Relaxed point defects in Ra2MgMoO6 (Fm-3m)

Each is one defect in a periodic cell, named by the atoms that it adds and removes. Nearby atoms may have rearranged, and its site needn't be the most stable one. Unless it was free, the lattice is the bulk crystal's, which may come from another functional.

One O vacancy (Mg6Mo6O35Ra12, net moment 1.9 μB), relaxed in r2SCAN:
59
Lattice="8.2264 4.1132 -4.1132 4.1132 -8.2264 -4.1132 -16.4527 20.5659 4.1132" pbc="T T T"
O 8.219 0 -6.289
Ra 6.142 2.004 -6.222
O 8.226 -4.124 -6.058
O 4.211 -6.331 -4.111
Mg 4.133 -4.119 -4.119
O 4.129 -1.936 -4.098
O 2.168 -0.002 -4.106
Mo 4.109 0.005 -4.101
O 6.069 0.026 -4.078
O 4.112 1.945 -4.103
Mo 0.036 4.112 -4.112
O 1.973 4.113 -4.113
Mg 4.017 4.113 -4.113
O 6.112 4.115 -4.115
Mo 7.89 4.114 -4.114
O 0.018 6.058 -4.113
O 4.111 6.284 -4.125
Mg 0.004 8.21 -4.131
O 2.157 8.227 -4.119
Mo 4.102 8.22 -4.126
O -0.007 10.402 -4.113
O -1.957 12.346 -4.114
Mo -0.011 12.353 -4.107
O 0.02 4.114 -2.166
O -4.098 8.212 -2.178
O -0.002 12.351 -2.171
O -4.017 16.454 -2.22
Ra 2.053 -2.095 -2.102
Ra -2.068 2.103 -2.103
Ra 2.052 2.081 -2.081
Ra -6.154 10.271 -2.069
Ra -2.056 10.263 -2.07
O -4.158 4.112 -2.002
Ra -2.041 6.182 -2.045
Ra 2.057 6.183 -2.037
Ra -6.185 14.351 -2.011
Ra -2.065 14.371 -2.031
Ra -6.198 18.562 -2.004
O 0.098 -0.002 -1.895
O 0.007 8.227 -1.93
O -4.095 12.339 -1.945
O -2.161 4.098 -0.024
O -4.113 6.053 -0.012
O -6.274 8.25 0.015
Mg -4.093 8.232 0.005
O -8.272 10.228 0.002
O -4.094 10.392 -0.001
Mg -7.985 12.34 0
O -6.025 12.338 0.002
O -8.27 14.45 -0.002
O -10.171 16.446 0.002
Mo -8.23 16.441 -0.005
O -6.271 16.418 -0.026
O -8.22 18.383 -0.001
Mg -8.222 20.584 0.016
O -8.13 22.785 -0.002
O -12.383 20.568 2.003
Ra -10.287 14.442 2.095
O -12.339 16.465 2.173
